Relaxed structures from a DFT study of the reaction O-H* + In(NMe2)3 → O-In(NMe2)2* + HNMe2 (first ligand exchange) on hydroxylated rutile SnO2(110), with 4.7 terminal OH and 4.7 bridging OH per nm²

They can include metastable forms and reference structures, such as a clean host or a free molecule. Learned potentials proposed many of the starting structures, and made any amorphous part.

A slab (C6H42InN3O108Sn48), relaxed in r2SCAN+rVV10 with the first 90 atoms held:
208
Lattice="11.7086 0 0 4.0184 10.9974 0 0 0 32.5" pbc="T T F"
H 0.828 0.143 6.004
H 3.453 1.976 6.006
H 6.062 3.806 6
H 8.692 5.643 6.003
H 11.317 7.475 6.007
H 13.927 9.304 6.001
O 2.922 1.295 6.444
O 5.537 3.125 6.444
O 8.164 4.962 6.444
O 10.786 6.794 6.445
O 13.402 8.622 6.445
O 4.319 10.459 6.444
H 6.565 1.755 6.693
H 9.187 3.588 6.692
H 11.807 5.422 6.694
H 2.718 7.256 6.695
H 5.341 9.089 6.694
H 7.963 10.921 6.693
O 7.095 1.01 7.107
O 9.716 2.843 7.107
O 12.337 4.676 7.109
O 3.249 6.51 7.108
O 5.871 8.343 7.108
O 8.492 10.176 7.108
O 9.669 0.12 8.24
O 12.29 1.953 8.241
O 3.202 3.786 8.242
O 5.824 5.619 8.24
O 8.445 7.452 8.241
O 11.066 9.284 8.242
Sn 2.659 1.777 8.392
Sn 5.279 3.61 8.392
Sn 7.901 5.443 8.391
Sn 10.522 7.275 8.392
Sn 13.143 9.109 8.392
Sn 4.056 10.942 8.392
Sn 8.5 1.793 8.464
Sn 11.122 3.626 8.466
Sn 2.034 5.459 8.466
Sn 4.655 7.292 8.465
Sn 7.277 9.125 8.466
Sn 9.898 10.958 8.466
O 4.719 1.633 8.638
O 7.339 3.466 8.635
O 9.961 5.299 8.638
O 12.582 7.132 8.639
O 3.494 8.965 8.635
O 6.116 10.798 8.637
O 7.262 0.776 9.745
O 9.883 2.609 9.745
O 12.504 4.442 9.746
O 3.417 6.274 9.745
O 6.038 8.107 9.745
O 8.659 9.94 9.746
O 11.658 0.071 10.449
O 2.571 1.904 10.45
O 5.192 3.738 10.449
O 7.813 5.571 10.449
O 10.434 7.403 10.45
O 13.055 9.236 10.45
Sn 1.314 0.911 11.747
O 5.114 1.058 11.712
Sn 3.936 2.744 11.747
O 7.735 2.891 11.712
Sn 6.556 4.577 11.747
O 10.356 4.724 11.713
Sn 9.178 6.41 11.747
O 12.977 6.557 11.713
Sn 11.799 8.243 11.747
O 3.89 8.39 11.713
Sn 14.42 10.076 11.748
O 6.511 10.223 11.714
Sn 7.173 0.905 11.802
Sn 9.794 2.737 11.802
Sn 12.415 4.57 11.802
Sn 3.328 6.403 11.802
Sn 5.949 8.236 11.802
Sn 8.57 10.069 11.803
O 9.226 0.759 11.857
O 11.847 2.592 11.857
O 2.76 4.425 11.858
O 5.381 6.258 11.858
O 8.002 8.091 11.858
O 10.623 9.924 11.857
O 2.657 1.782 13.054
O 5.278 3.615 13.054
O 7.899 5.448 13.054
O 10.52 7.281 13.055
O 13.141 9.114 13.055
O 4.054 10.947 13.054
O 9.738 2.807 13.848
O 12.363 4.646 13.847
O 3.272 6.477 13.845
O 5.904 8.3 13.843
O 8.529 10.135 13.847
O 7.134 0.968 13.852
O 12.263 1.998 15.036
O 3.175 3.834 15.033
O 11.042 9.328 15.05
Sn 11.702 0.023 15.11
O 9.646 0.166 15.068
Sn 2.611 1.85 15.099
Sn 5.223 3.679 15.109
Sn 11.088 3.676 15.149
Sn 7.847 5.514 15.096
O 5.791 5.659 15.058
Sn 4.617 7.343 15.14
Sn 10.474 7.349 15.099
O 8.419 7.495 15.052
Sn 7.247 9.178 15.145
Sn 13.095 9.184 15.1
Sn 5.85 0.013 15.153
O 4.672 1.693 15.177
Sn 8.462 1.845 15.167
O 7.282 3.528 15.186
O 9.908 5.365 15.193
Sn 13.708 5.509 15.156
O 12.532 7.198 15.192
O 3.445 9.034 15.194
O 6.068 10.856 15.174
O 9.834 2.686 16.446
O 5.975 8.193 16.433
O 7.195 0.847 16.472
O 12.451 4.518 16.452
O 3.359 6.368 16.45
O 8.608 10.026 16.453
O 2.543 1.958 17.129
O 7.756 5.63 17.146
O 11.655 0.143 17.177
O 5.12 3.766 17.174
O 10.391 7.485 17.157
O 13.014 9.306 17.16
O 7.685 2.957 18.208
O 10.313 4.795 18.27
O 12.92 6.62 18.288
O 3.852 8.459 18.298
O 6.483 10.272 18.32
O 5.062 1.078 18.403
Sn 6.511 4.612 18.42
Sn 9.145 6.447 18.416
Sn 11.773 8.293 18.437
Sn 14.402 10.14 18.426
Sn 1.322 0.99 18.482
Sn 7.131 0.983 18.542
Sn 3.869 2.77 18.492
Sn 9.736 2.818 18.499
Sn 12.376 4.628 18.511
Sn 3.276 6.481 18.507
Sn 5.905 8.294 18.47
Sn 8.529 10.115 18.507
O 11.79 2.639 18.649
O 7.972 8.102 18.575
O 9.209 0.799 18.651
O 2.738 4.497 18.652
O 5.353 6.298 18.654
O 10.604 9.962 18.716
O 2.629 1.826 19.76
O 5.329 3.575 19.811
O 7.922 5.409 19.783
O 10.543 7.244 19.802
O 13.191 9.077 19.793
O 4.084 10.906 19.822
H 5.907 2.83 20.187
H 8.457 4.657 20.185
H 11.072 6.494 20.2
H 13.725 8.329 20.196
H 4.606 10.158 20.211
O 6.99 1.618 20.45
O 9.425 3.269 20.453
O 12.099 5.088 20.475
O 3.015 6.942 20.471
O 5.731 8.738 20.464
H 7.418 9.42 20.628
O 8.22 9.988 20.557
H 8.748 2.641 20.766
H 11.512 4.426 20.866
H 2.435 6.275 20.866
H 5.267 8.024 20.922
H 6.752 0.97 21.202
H 3.042 1.497 21.279
H 10.942 9.3 21.635
H 12.344 10.211 22.192
N 3.145 1.439 22.331
H 4.685 2.879 22.31
H 7.33 7.429 22.34
H 1.128 2.061 22.416
H 3.05 3.549 22.402
C 11.314 9.929 22.447
H 1.371 0.306 22.475
N 6.471 0.135 22.576
H 9.038 7.768 22.639
In 8.461 10.648 22.56
C 1.762 1.265 22.816
C 3.699 2.74 22.751
C 8.048 7.769 23.104
H 8.013 1.289 23.41
H 11.345 9.331 23.37
H 5.599 8.859 23.543
C 6.981 0.99 23.639
H 6.388 1.903 23.721
N 7.731 9.073 23.665
H 3.775 2.785 23.839
H 1.735 1.295 23.906
H 8.058 7.011 23.902
C 6.413 9.077 24.258
H 6.995 0.497 24.623
H 6.197 10.038 24.73
H 6.355 8.311 25.045

A slab (C6H42InN3O108Sn48), relaxed in r2SCAN+rVV10 with the first 90 atoms held:
208
Lattice="11.7086 0 0 4.0184 10.9974 0 0 0 32.5" pbc="T T F"
H 0.828 0.143 6.004
H 3.453 1.976 6.006
H 6.062 3.806 6
H 8.692 5.643 6.003
H 11.317 7.475 6.007
H 13.927 9.304 6.001
O 2.922 1.295 6.444
O 5.537 3.125 6.444
O 8.164 4.962 6.444
O 10.786 6.794 6.445
O 13.402 8.622 6.445
O 4.319 10.459 6.444
H 6.565 1.755 6.693
H 9.187 3.588 6.692
H 11.807 5.422 6.694
H 2.718 7.256 6.695
H 5.341 9.089 6.694
H 7.963 10.921 6.693
O 7.095 1.01 7.107
O 9.716 2.843 7.107
O 12.337 4.676 7.109
O 3.249 6.51 7.108
O 5.871 8.343 7.108
O 8.492 10.176 7.108
O 9.669 0.12 8.24
O 12.29 1.953 8.241
O 3.202 3.786 8.242
O 5.824 5.619 8.24
O 8.445 7.452 8.241
O 11.066 9.284 8.242
Sn 2.659 1.777 8.392
Sn 5.279 3.61 8.392
Sn 7.901 5.443 8.391
Sn 10.522 7.275 8.392
Sn 13.143 9.109 8.392
Sn 4.056 10.942 8.392
Sn 8.5 1.793 8.464
Sn 11.122 3.626 8.466
Sn 2.034 5.459 8.466
Sn 4.655 7.292 8.465
Sn 7.277 9.125 8.466
Sn 9.898 10.958 8.466
O 4.719 1.633 8.638
O 7.339 3.466 8.635
O 9.961 5.299 8.638
O 12.582 7.132 8.639
O 3.494 8.965 8.635
O 6.116 10.798 8.637
O 7.262 0.776 9.745
O 9.883 2.609 9.745
O 12.504 4.442 9.746
O 3.417 6.274 9.745
O 6.038 8.107 9.745
O 8.659 9.94 9.746
O 11.658 0.071 10.449
O 2.571 1.904 10.45
O 5.192 3.738 10.449
O 7.813 5.571 10.449
O 10.434 7.403 10.45
O 13.055 9.236 10.45
Sn 1.314 0.911 11.747
O 5.114 1.058 11.712
Sn 3.936 2.744 11.747
O 7.735 2.891 11.712
Sn 6.556 4.577 11.747
O 10.356 4.724 11.713
Sn 9.178 6.41 11.747
O 12.977 6.557 11.713
Sn 11.799 8.243 11.747
O 3.89 8.39 11.713
Sn 14.42 10.076 11.748
O 6.511 10.223 11.714
Sn 7.173 0.905 11.802
Sn 9.794 2.737 11.802
Sn 12.415 4.57 11.802
Sn 3.328 6.403 11.802
Sn 5.949 8.236 11.802
Sn 8.57 10.069 11.803
O 9.226 0.759 11.857
O 11.847 2.592 11.857
O 2.76 4.425 11.858
O 5.381 6.258 11.858
O 8.002 8.091 11.858
O 10.623 9.924 11.857
O 2.657 1.782 13.054
O 5.278 3.615 13.054
O 7.899 5.448 13.054
O 10.52 7.281 13.055
O 13.141 9.114 13.055
O 4.054 10.947 13.054
O 9.738 2.807 13.848
O 12.363 4.646 13.847
O 3.272 6.477 13.845
O 5.904 8.3 13.843
O 8.529 10.135 13.847
O 7.134 0.968 13.852
O 12.263 1.998 15.036
O 3.175 3.834 15.033
O 11.042 9.328 15.05
Sn 11.702 0.023 15.11
O 9.645 0.166 15.068
Sn 2.61 1.85 15.099
Sn 5.223 3.679 15.109
Sn 11.088 3.676 15.149
Sn 7.847 5.514 15.096
O 5.79 5.659 15.058
Sn 4.617 7.344 15.139
Sn 10.473 7.349 15.099
O 8.418 7.496 15.051
Sn 7.247 9.179 15.145
Sn 13.095 9.184 15.1
Sn 5.85 0.013 15.153
O 4.672 1.693 15.177
Sn 8.461 1.845 15.167
O 7.281 3.528 15.186
O 9.908 5.365 15.193
Sn 13.708 5.51 15.156
O 12.532 7.198 15.192
O 3.444 9.034 15.193
O 6.068 10.856 15.174
O 9.834 2.686 16.446
O 3.359 6.368 16.45
O 5.975 8.193 16.433
O 7.195 0.847 16.472
O 12.451 4.518 16.452
O 8.608 10.026 16.453
O 2.543 1.959 17.129
O 7.756 5.63 17.146
O 11.655 0.143 17.177
O 5.12 3.766 17.174
O 10.39 7.485 17.157
O 13.014 9.307 17.161
O 7.685 2.957 18.208
O 10.313 4.795 18.27
O 12.92 6.62 18.287
O 3.852 8.459 18.297
O 6.483 10.272 18.32
O 5.062 1.078 18.403
Sn 6.51 4.612 18.42
Sn 9.145 6.447 18.416
Sn 11.772 8.293 18.437
Sn 14.402 10.14 18.426
Sn 1.322 0.99 18.482
Sn 7.13 0.983 18.541
Sn 3.868 2.77 18.493
Sn 9.736 2.818 18.499
Sn 12.375 4.628 18.511
Sn 3.275 6.481 18.506
Sn 5.904 8.294 18.47
Sn 8.529 10.115 18.507
O 11.789 2.64 18.648
O 7.972 8.103 18.575
O 9.208 0.8 18.65
O 2.737 4.497 18.651
O 5.352 6.298 18.653
O 10.604 9.963 18.716
O 2.628 1.826 19.76
O 5.328 3.575 19.811
O 7.922 5.409 19.783
O 10.542 7.244 19.802
O 13.19 9.077 19.793
O 4.083 10.906 19.822
H 5.907 2.83 20.187
H 8.457 4.657 20.185
H 11.071 6.494 20.2
H 13.725 8.329 20.196
H 4.606 10.158 20.21
O 6.989 1.62 20.45
O 9.425 3.27 20.453
O 12.099 5.088 20.475
O 3.015 6.942 20.471
O 5.729 8.738 20.463
H 7.419 9.418 20.627
O 8.22 9.987 20.558
H 8.747 2.642 20.766
H 11.511 4.426 20.866
H 2.435 6.275 20.866
H 5.263 8.024 20.92
H 6.75 0.973 21.201
H 3.038 1.489 21.278
H 10.948 9.306 21.636
H 12.345 10.224 22.192
N 3.139 1.43 22.33
H 4.67 2.879 22.312
H 7.333 7.443 22.322
H 1.118 2.041 22.411
H 3.031 3.54 22.404
C 11.318 9.937 22.447
H 1.371 0.287 22.469
N 6.468 0.139 22.577
H 9.042 7.767 22.633
In 8.461 10.644 22.562
C 1.755 1.248 22.812
C 3.684 2.734 22.752
C 8.051 7.768 23.094
H 8.007 1.299 23.408
H 11.352 9.34 23.371
H 5.606 8.864 23.534
C 6.976 0.997 23.639
H 6.38 1.908 23.72
N 7.739 9.067 23.672
H 3.76 2.779 23.84
H 1.726 1.277 23.902
H 8.051 7 23.881
C 6.417 9.069 24.257
H 6.992 0.506 24.623
H 6.202 10.024 24.741
H 6.352 8.292 25.032

A slab (C6H42InN3O108Sn48), relaxed in r2SCAN+rVV10 with the first 90 atoms held:
208
Lattice="11.7086 0 0 4.0184 10.9974 0 0 0 32.5" pbc="T T F"
H 0.828 0.143 6.004
H 3.453 1.976 6.006
H 6.062 3.806 6
H 8.692 5.643 6.003
H 11.317 7.475 6.007
H 13.927 9.304 6.001
O 2.922 1.295 6.444
O 5.537 3.125 6.444
O 8.164 4.962 6.444
O 10.786 6.794 6.445
O 13.402 8.622 6.445
O 4.319 10.459 6.444
H 6.565 1.755 6.693
H 9.187 3.588 6.692
H 11.807 5.422 6.694
H 2.718 7.256 6.695
H 5.341 9.089 6.694
H 7.963 10.921 6.693
O 7.095 1.01 7.107
O 9.716 2.843 7.107
O 12.337 4.676 7.109
O 3.249 6.51 7.108
O 5.871 8.343 7.108
O 8.492 10.176 7.108
O 9.669 0.12 8.24
O 12.29 1.953 8.241
O 3.202 3.786 8.242
O 5.824 5.619 8.24
O 8.445 7.452 8.241
O 11.066 9.284 8.242
Sn 2.659 1.777 8.392
Sn 5.279 3.61 8.392
Sn 7.901 5.443 8.391
Sn 10.522 7.275 8.392
Sn 13.143 9.109 8.392
Sn 4.056 10.942 8.392
Sn 8.5 1.793 8.464
Sn 11.122 3.626 8.466
Sn 2.034 5.459 8.466
Sn 4.655 7.292 8.465
Sn 7.277 9.125 8.466
Sn 9.898 10.958 8.466
O 4.719 1.633 8.638
O 7.339 3.466 8.635
O 9.961 5.299 8.638
O 12.582 7.132 8.639
O 3.494 8.965 8.635
O 6.116 10.798 8.637
O 7.262 0.776 9.745
O 9.883 2.609 9.745
O 12.504 4.442 9.746
O 3.417 6.274 9.745
O 6.038 8.107 9.745
O 8.659 9.94 9.746
O 11.658 0.071 10.449
O 2.571 1.904 10.45
O 5.192 3.738 10.449
O 7.813 5.571 10.449
O 10.434 7.403 10.45
O 13.055 9.236 10.45
Sn 1.314 0.911 11.747
O 5.114 1.058 11.712
Sn 3.936 2.744 11.747
O 7.735 2.891 11.712
Sn 6.556 4.577 11.747
O 10.356 4.724 11.713
Sn 9.178 6.41 11.747
O 12.977 6.557 11.713
Sn 11.799 8.243 11.747
O 3.89 8.39 11.713
Sn 14.42 10.076 11.748
O 6.511 10.223 11.714
Sn 7.173 0.905 11.802
Sn 9.794 2.737 11.802
Sn 12.415 4.57 11.802
Sn 3.328 6.403 11.802
Sn 5.949 8.236 11.802
Sn 8.57 10.069 11.803
O 9.226 0.759 11.857
O 11.847 2.592 11.857
O 2.76 4.425 11.858
O 5.381 6.258 11.858
O 8.002 8.091 11.858
O 10.623 9.924 11.857
O 2.657 1.782 13.054
O 5.278 3.615 13.054
O 7.899 5.448 13.054
O 10.52 7.281 13.055
O 13.141 9.114 13.055
O 4.054 10.947 13.054
O 7.117 0.975 13.848
O 9.742 2.814 13.847
O 12.359 4.644 13.845
O 3.283 6.467 13.843
O 5.907 8.302 13.846
O 8.531 10.133 13.852
O 9.641 0.165 15.035
O 12.263 2.002 15.033
O 8.421 7.495 15.049
Sn 11.698 0.018 15.099
Sn 2.601 1.846 15.11
Sn 8.467 1.843 15.148
Sn 5.226 3.681 15.096
O 3.169 3.825 15.058
Sn 7.852 5.517 15.099
Sn 13.704 5.51 15.14
O 5.797 5.662 15.051
Sn 4.626 7.346 15.145
Sn 10.474 7.352 15.1
Sn 13.099 9.188 15.11
O 11.043 9.331 15.067
Sn 5.841 0.012 15.167
O 4.66 1.695 15.186
O 7.287 3.532 15.193
Sn 11.087 3.677 15.157
O 9.911 5.365 15.191
O 12.532 7.201 15.194
O 3.447 9.023 15.173
Sn 7.247 9.177 15.151
O 6.07 10.858 15.177
O 7.213 0.854 16.446
O 3.354 6.359 16.432
O 9.83 2.685 16.45
O 12.448 4.536 16.451
O 5.989 8.193 16.453
O 8.593 10.01 16.47
O 11.629 0.126 17.129
O 5.134 3.797 17.146
O 2.498 1.933 17.176
O 7.77 5.653 17.156
O 10.393 7.475 17.16
O 13.053 9.307 17.178
O 5.062 1.124 18.208
O 7.692 2.962 18.27
O 10.297 4.787 18.28
O 12.941 6.625 18.302
O 3.863 8.44 18.313
Sn 3.888 2.78 18.421
Sn 6.524 4.614 18.414
Sn 9.151 6.46 18.437
Sn 11.782 8.307 18.427
O 6.46 10.242 18.403
Sn 1.245 0.936 18.494
Sn 7.114 0.985 18.5
Sn 9.755 2.796 18.509
Sn 12.362 4.649 18.509
Sn 3.284 6.461 18.469
Sn 5.908 8.282 18.508
Sn 8.528 10.147 18.538
Sn 14.428 10.155 18.485
O 9.168 0.808 18.65
O 11.825 2.664 18.648
O 5.353 6.27 18.574
O 10.606 9.964 18.649
O 2.731 4.466 18.659
O 7.981 8.129 18.722
O 2.707 1.742 19.813
O 5.301 3.578 19.783
O 7.92 5.412 19.801
O 10.57 7.242 19.792
O 13.168 9.077 19.821
O 4.025 10.991 19.763
H 3.281 0.998 20.19
H 5.836 2.824 20.183
H 8.448 4.662 20.201
H 11.103 6.491 20.193
H 13.691 8.335 20.219
O 8.391 10.776 20.449
O 6.797 1.436 20.452
O 9.485 3.263 20.472
O 12.081 5.1 20.471
O 3.137 6.94 20.451
H 4.74 7.655 20.627
O 5.585 8.167 20.558
H 6.117 0.809 20.759
H 11.484 4.437 20.848
H 8.916 2.593 20.877
H 2.754 6.226 20.978
H 8.188 10.112 21.192
H 4.453 10.635 21.298
H 8.383 7.398 21.712
H 5.317 5.875 22.075
H 9.79 8.338 22.204
H 2.033 1.081 22.3
N 4.58 10.569 22.344
H 10.218 0.068 22.474
H 12.083 1.675 22.456
C 8.766 8.065 22.489
In 5.907 8.795 22.543
N 7.939 9.269 22.58
H 14.602 9.324 22.564
C 1.068 0.889 22.768
C 14.93 10.317 22.867
C 5.103 5.966 23.143
H 4.236 5.322 23.357
H 8.817 7.507 23.436
H 9.472 10.46 23.376
N 4.8 7.34 23.503
C 8.441 10.163 23.613
H 3.823 0.078 23.659
H 5.959 5.542 23.697
H 1.176 0.919 23.854
H 14.934 10.367 23.957
H 8.454 9.708 24.614
C 4.549 7.463 24.922
H 3.682 6.849 25.209
H 4.315 8.498 25.191
H 5.391 7.135 25.557

A slab (C4H35InN2O108Sn48), relaxed in r2SCAN+rVV10 with the first 90 atoms held:
198
Lattice="11.7086 0 0 4.0184 10.9974 0 0 0 32.5" pbc="T T F"
H 0.828 0.143 6.004
H 3.453 1.976 6.006
H 6.062 3.806 6
H 8.692 5.643 6.003
H 11.317 7.475 6.007
H 13.927 9.304 6.001
O 2.922 1.295 6.444
O 5.537 3.125 6.444
O 8.164 4.962 6.444
O 10.786 6.794 6.445
O 13.402 8.622 6.445
O 4.319 10.459 6.444
H 6.565 1.755 6.693
H 9.187 3.588 6.692
H 11.807 5.422 6.694
H 2.718 7.256 6.695
H 5.341 9.089 6.694
H 7.963 10.921 6.693
O 7.095 1.01 7.107
O 9.716 2.843 7.107
O 12.337 4.676 7.109
O 3.249 6.51 7.108
O 5.871 8.343 7.108
O 8.492 10.176 7.108
O 9.669 0.12 8.24
O 12.29 1.953 8.241
O 3.202 3.786 8.242
O 5.824 5.619 8.24
O 8.445 7.452 8.241
O 11.066 9.284 8.242
Sn 2.659 1.777 8.392
Sn 5.279 3.61 8.392
Sn 7.901 5.443 8.391
Sn 10.522 7.275 8.392
Sn 13.143 9.109 8.392
Sn 4.056 10.942 8.392
Sn 8.5 1.793 8.464
Sn 11.122 3.626 8.466
Sn 2.034 5.459 8.466
Sn 4.655 7.292 8.465
Sn 7.277 9.125 8.466
Sn 9.898 10.958 8.466
O 4.719 1.633 8.638
O 7.339 3.466 8.635
O 9.961 5.299 8.638
O 12.582 7.132 8.639
O 3.494 8.965 8.635
O 6.116 10.798 8.637
O 7.262 0.776 9.745
O 9.883 2.609 9.745
O 12.504 4.442 9.746
O 3.417 6.274 9.745
O 6.038 8.107 9.745
O 8.659 9.94 9.746
O 11.658 0.071 10.449
O 2.571 1.904 10.45
O 5.192 3.738 10.449
O 7.813 5.571 10.449
O 10.434 7.403 10.45
O 13.055 9.236 10.45
Sn 1.314 0.911 11.747
O 5.114 1.058 11.712
Sn 3.936 2.744 11.747
O 7.735 2.891 11.712
Sn 6.556 4.577 11.747
O 10.356 4.724 11.713
Sn 9.178 6.41 11.747
O 12.977 6.557 11.713
Sn 11.799 8.243 11.747
O 3.89 8.39 11.713
Sn 14.42 10.076 11.748
O 6.511 10.223 11.714
Sn 7.173 0.905 11.802
Sn 9.794 2.737 11.802
Sn 12.415 4.57 11.802
Sn 3.328 6.403 11.802
Sn 5.949 8.236 11.802
Sn 8.57 10.069 11.803
O 9.226 0.759 11.857
O 11.847 2.592 11.857
O 2.76 4.425 11.858
O 5.381 6.258 11.858
O 8.002 8.091 11.858
O 10.623 9.924 11.857
O 2.657 1.782 13.054
O 5.278 3.615 13.054
O 7.899 5.448 13.054
O 10.52 7.281 13.055
O 13.141 9.114 13.055
O 4.054 10.947 13.054
O 7.128 0.977 13.849
O 9.739 2.806 13.849
O 12.367 4.644 13.845
O 3.287 6.462 13.848
O 5.907 8.29 13.847
O 8.529 10.128 13.844
O 9.634 0.165 15.047
O 12.266 1.998 15.041
Sn 5.852 0.014 15.137
Sn 11.695 0.016 15.098
Sn 2.606 1.844 15.105
Sn 5.226 3.676 15.102
Sn 11.089 3.675 15.147
O 3.174 3.825 15.06
Sn 7.852 5.513 15.094
O 5.794 5.656 15.069
Sn 10.48 7.35 15.097
O 8.422 7.496 15.06
Sn 7.241 9.173 15.146
Sn 13.103 9.185 15.116
O 11.048 9.332 15.062
O 4.664 1.69 15.185
Sn 8.461 1.843 15.171
O 7.284 3.527 15.182
O 9.912 5.365 15.187
Sn 13.712 5.512 15.153
O 12.538 7.2 15.188
Sn 4.621 7.343 15.158
O 3.445 9.023 15.166
O 6.071 10.856 15.168
O 9.829 2.688 16.448
O 12.451 4.526 16.442
O 8.603 10.044 16.438
O 7.165 0.87 16.475
O 3.361 6.363 16.459
O 5.971 8.21 16.457
O 11.636 0.106 17.124
O 7.772 5.615 17.141
O 2.537 1.918 17.166
O 5.142 3.74 17.166
O 10.417 7.478 17.151
O 13.06 9.307 17.185
O 7.685 2.955 18.254
O 10.31 4.781 18.267
O 12.936 6.613 18.282
Sn 6.521 4.615 18.414
Sn 9.165 6.438 18.402
Sn 11.8 8.294 18.435
O 3.87 8.44 18.356
O 6.506 10.274 18.386
Sn 1.25 0.946 18.463
Sn 7.127 0.979 18.549
O 5.035 1.062 18.505
Sn 3.871 2.775 18.458
Sn 9.75 2.795 18.504
Sn 12.372 4.639 18.497
Sn 3.288 6.47 18.521
O 8.002 8.091 18.53
Sn 5.907 8.3 18.521
Sn 8.556 10.067 18.47
Sn 14.439 10.151 18.507
O 9.176 0.802 18.637
O 11.813 2.662 18.614
O 2.737 4.469 18.643
O 5.359 6.277 18.634
O 10.613 9.96 18.68
O 2.622 1.823 19.805
O 5.306 3.585 19.803
O 7.931 5.412 19.781
O 10.553 7.246 19.784
O 13.178 9.064 19.827
O 4.052 10.996 19.755
H 5.893 2.869 20.192
H 8.462 4.668 20.187
H 11.079 6.506 20.199
H 13.705 8.317 20.231
O 7.008 1.58 20.489
O 9.488 3.259 20.465
O 12.096 5.074 20.467
O 3.002 6.862 20.488
O 6.008 8.466 20.535
O 8.266 9.985 20.564
H 7.635 9.23 20.675
H 8.852 2.619 20.826
H 11.468 4.433 20.833
H 2.397 6.195 20.845
H 5.596 7.686 20.926
H 6.37 1.142 21.083
H 4.835 10.793 21.245
In 3.312 0.683 21.369
H 12.274 2.076 21.617
N 1.294 0.161 22.105
H 4.459 3.402 22.304
N 4.887 1.35 22.503
C 0.556 1.392 22.464
H 11.226 1.149 22.699
H 5.787 9.255 22.844
C 4.897 2.707 23.022
H 9.483 10.394 23.024
H 5.934 3.027 23.195
C 5.269 10.152 23.177
H 1.021 1.867 23.33
H 4.232 9.896 23.41
C 5.454 0.403 23.45
H 6.495 0.679 23.667
H 4.362 2.808 23.98
H 5.745 10.546 24.076
H 4.921 0.373 24.414
